Relaxed structures: Pa-3 CuS2(100) on Pm-3m SrHg(110)

2 cells of CuS2(100) on 3 of SrHg(110), with [010] along [1-10]; the film is strained by +2.8% and −3.1% in the plane and +0.8% along its normal. The learned potential PET-MAD placed the film on the substrate, for up to three pairs of terminations. DFT then relaxed up to 6 Å on each side of the interface, with the rest of the substrate held and the rest of the film rigid, and the same atoms of each slab alone.

The interface (16 Cu, 15 Hg, 32 S and 15 Sr atoms), relaxed in r2SCAN+rVV10:
78
Lattice="0 5.5842 0 -11.8459 0 0 0 0 38.4" pbc="T T F"
Sr -7.901 5.582 7.412
Sr -3.952 5.582 7.412
Sr -0.003 5.582 7.412
Hg -9.88 2.789 7.588
Hg -5.931 2.789 7.588
Hg -1.982 2.789 7.588
Hg -9.873 0.002 10.18
Hg -5.924 0.002 10.18
Hg -1.975 0.002 10.18
Sr -7.897 2.791 10.272
Sr -3.949 2.791 10.272
Sr 0 2.791 10.272
Sr -7.897 0 13.026
Sr -3.949 0 13.026
Sr 0 0 13.026
Hg -9.872 2.792 13.026
Hg -5.923 2.792 13.026
Hg -1.974 2.792 13.026
Sr -7.887 2.824 15.668
Sr -3.931 2.776 15.7
Sr -0.008 2.778 15.719
Hg -9.932 0.014 16.018
Hg -5.829 0.018 16.032
Hg -1.976 5.519 16.17
Hg -1.948 2.701 18.23
Hg -9.882 2.88 18.172
Hg -5.898 2.92 18.151
Sr -7.867 0.207 18.75
Sr -11.827 0.01 19.224
Sr -3.96 5.541 19.275
S -7.983 3.598 20.612
S -4.795 2.353 20.789
S -1.984 3.855 20.871
S -10.916 2.279 20.964
S -9.34 5.135 21.144
S -6.229 0.831 21.172
Cu -8.48 1.646 21.758
Cu -2.584 1.756 21.827
Cu -5.359 4.341 21.912
S -0.326 1.01 22.007
Cu -11.322 4.368 22.006
S -3.152 5.09 22.115
S -9.067 2.225 23.886
S -6.164 3.78 23.945
S -3.183 2.249 24.015
S -0.19 3.777 24.038
Cu -11.438 1.605 24.637
Cu -2.592 4.433 24.62
Cu -5.533 1.657 24.708
Cu -8.463 4.352 24.687
S -7.853 1.015 25.026
S -1.972 1.04 25.145
S -10.788 4.987 25.132
S -4.955 5.013 25.087
S -10.798 2.206 26.898
S -4.875 2.206 26.898
S -7.836 3.831 26.898
S -1.913 3.831 26.898
Cu -8.429 1.647 27.511
Cu -2.506 1.647 27.511
Cu -11.397 4.391 27.515
Cu -5.474 4.391 27.515
S -6.08 1.02 28.021
S -0.157 1.02 28.021
S -9.037 5.018 28.021
S -3.115 5.018 28.021
S -8.933 2.221 29.937
S -3.01 2.221 29.937
S -5.969 3.818 29.932
S -0.046 3.818 29.932
Cu -11.324 1.538 30.206
Cu -5.401 1.538 30.206
Cu -8.36 4.498 30.205
Cu -2.437 4.498 30.205
S -7.689 1.005 30.996
S -1.766 1.005 30.996
S -10.652 5.034 30.997
S -4.729 5.034 30.997

The strained slab of Pa-3 CuS2(100) alone (16 Cu and 32 S atoms), relaxed in r2SCAN+rVV10:
48
Lattice="0 5.5842 0 -11.8459 0 0 0 0 23.04" pbc="T T F"
S -10.633 2.261 6.584
S -4.71 2.261 6.584
S -7.67 3.785 6.584
S -1.747 3.785 6.584
Cu -8.358 1.7 7.328
Cu -2.435 1.7 7.328
Cu -11.319 4.346 7.329
Cu -5.396 4.346 7.329
S -8.914 5.012 7.649
S -2.991 5.012 7.649
S -5.952 1.034 7.652
S -0.029 1.034 7.652
S -9.018 2.23 9.543
S -3.095 2.23 9.543
S -6.056 3.817 9.545
S -0.134 3.817 9.545
Cu -11.368 1.613 10.07
Cu -5.445 1.613 10.07
Cu -8.408 4.434 10.069
Cu -2.485 4.434 10.069
S -7.826 1.046 10.677
S -1.903 1.046 10.677
S -10.787 5 10.68
S -4.864 5 10.68
S -10.783 2.211 12.378
S -4.86 2.211 12.378
S -7.821 3.836 12.378
S -1.898 3.836 12.378
Cu -8.414 1.652 12.991
Cu -2.491 1.652 12.991
Cu -11.382 4.396 12.994
Cu -5.459 4.396 12.994
S -6.065 1.025 13.501
S -0.142 1.025 13.501
S -9.022 5.022 13.501
S -3.099 5.022 13.501
S -8.918 2.226 15.416
S -2.995 2.226 15.416
S -5.954 3.823 15.412
S -0.031 3.823 15.412
Cu -11.309 1.543 15.686
Cu -5.386 1.543 15.686
Cu -8.345 4.503 15.685
Cu -2.422 4.503 15.685
S -7.674 1.01 16.475
S -1.751 1.01 16.475
S -10.637 5.039 16.476
S -4.715 5.039 16.476
